Relaxed surfaces of ZnIn2Y3 (P4/mmm)

Miller indices refer to the conventional cell with roughly a = 3.7 Å, c = 11.1 Å. A slab's termination, or an adsorbate's site, needn't be the most stable one. Unless it was free, the lattice is the bulk crystal's, which may come from another functional.

A (103) slab (10 In, 15 Y and 5 Zn atoms), relaxed in r2SCAN:
30
Lattice="3.6378 0 0 0 15.7792 0 0 0 26.0705" pbc="T T F"
In 0 2.514 7.585
Y 1.819 15.66 7.592
Y 1.819 5.294 7.712
In 0 7.956 7.799
Y 1.819 10.728 7.957
Zn 0 13.202 7.999
In 0 0.203 10.273
Y 1.819 2.907 10.386
In 0 5.631 10.391
Zn 0 10.815 10.444
Y 1.819 13.285 10.391
Y 1.819 8.313 10.562
Y 1.819 0.342 13.035
In 0 3.058 13.047
Zn 0 8.231 13.035
Y 1.819 10.726 12.965
In 0 13.404 13.024
Y 1.819 5.737 13.106
Y 1.819 8.15 15.508
Zn 0 5.647 15.627
Y 1.819 3.177 15.679
In 0 10.831 15.679
Y 1.819 13.555 15.685
In 0 0.48 15.797
Zn 0 3.26 18.072
Y 1.819 5.735 18.113
In 0 8.506 18.272
Y 1.819 11.168 18.359
Y 1.819 0.802 18.478
In 0 13.948 18.485

A (001) slab (2 In, 3 Y and 1 Zn atoms), relaxed in r2SCAN with the first 2 atoms held:
6
Lattice="3.6378 0 0 0 3.6378 0 0 0 24.7261" pbc="T T F"
Y 1.819 1.819 11.072
In 0 0 13.042
Y 1.819 1.819 7.667
Zn 0 0 9.232
Y 1.819 1.819 15.045
In 0 0 16.891

A (102) slab (20 In, 30 Y and 10 Zn atoms), relaxed in r2SCAN:
60
Lattice="3.6378 0 0 0 27.0418 0 0 0 30.6312" pbc="T T F"
Zn 0 27.02 7.928
Y 1.819 10.752 8.298
Y 1.819 24.55 8.51
In 0 8.229 8.672
In 0 21.871 8.839
Y 1.819 5.631 9.012
In 0 2.976 9.14
Y 1.819 19.287 9.227
In 0 16.662 9.707
Y 1.819 14.064 9.97
Y 1.819 0.545 10.138
Zn 0 11.634 10.5
Zn 0 25.241 10.918
Y 1.819 9.117 11.331
Y 1.819 22.756 11.481
In 0 6.387 11.638
In 0 20.109 11.804
Y 1.819 3.722 12.078
Y 1.819 17.454 12.415
In 0 14.727 12.614
In 0 1.084 12.742
Y 1.819 12.063 12.996
Y 1.819 25.564 13.373
Zn 0 9.708 13.769
Zn 0 23.124 13.936
Y 1.819 7.213 14.248
Y 1.819 20.681 14.436
In 0 4.55 14.628
In 0 18.069 15.061
Y 1.819 1.867 15.316
Y 1.819 15.388 15.316
In 0 12.706 15.57
In 0 26.225 16.003
Y 1.819 10.094 16.195
Y 1.819 23.562 16.383
Zn 0 7.651 16.695
Zn 0 21.067 16.863
Y 1.819 5.211 17.258
Y 1.819 18.712 17.635
In 0 2.65 17.889
In 0 16.048 18.017
Y 1.819 13.321 18.216
Y 1.819 0.011 18.553
In 0 10.666 18.827
In 0 24.388 18.993
Y 1.819 8.019 19.15
Y 1.819 21.658 19.3
Zn 0 5.535 19.713
Zn 0 19.141 20.132
Y 1.819 3.189 20.493
Y 1.819 16.711 20.661
In 0 14.114 20.924
Y 1.819 11.488 21.404
In 0 0.757 21.491
Y 1.819 25.144 21.619
In 0 8.904 21.792
In 0 22.546 21.959
Y 1.819 6.225 22.121
Y 1.819 20.024 22.333
Zn 0 3.755 22.703

A (213) slab (14 In, 21 Y and 7 Zn atoms), relaxed in r2SCAN:
42
Lattice="8.1344 0 0 -1.6269 12.3976 0 0 0 24.4215" pbc="T T F"
Y 0.911 7.43 7.78
In 3.142 9.798 7.79
Y 5.651 11.912 7.761
Y 4.279 3.13 7.851
In 6.517 5.402 7.929
Zn 1.703 1.176 7.994
In 0.077 10.348 8.722
Y 5.645 8.252 8.934
In 3.361 5.884 9.025
Y 0.822 3.723 9.181
Zn 6.537 1.867 9.331
Y 4.053 0.068 9.368
In -0.193 6.592 10.591
In 4.837 10.828 10.644
Y 0.782 0.528 10.745
Zn 3.192 2.602 10.667
Y 2.334 8.711 10.72
Y 5.632 4.373 10.887
Y 2.381 5.214 12.13
In 4.917 7.288 12.064
Zn 0 3.202 12.211
Y -0.813 9.401 12.211
Y 5.754 1.191 12.291
In 1.59 11.515 12.357
Y 2.502 2.031 13.535
Y 7.353 5.877 13.676
Y 4.174 10.091 13.701
Zn 4.942 3.803 13.754
In 1.67 7.975 13.778
In -1.433 12.21 13.831
Zn 1.597 4.538 15.09
Y 4.082 6.337 15.054
Y 7.313 2.682 15.241
In 4.774 0.52 15.396
Y 0.862 10.55 15.488
In 6.431 8.454 15.7
Zn 6.431 5.228 16.427
In 1.617 1.003 16.493
Y 3.855 3.274 16.571
In 3.366 9.004 16.632
Y 5.596 11.372 16.642
Y 0.857 6.89 16.66
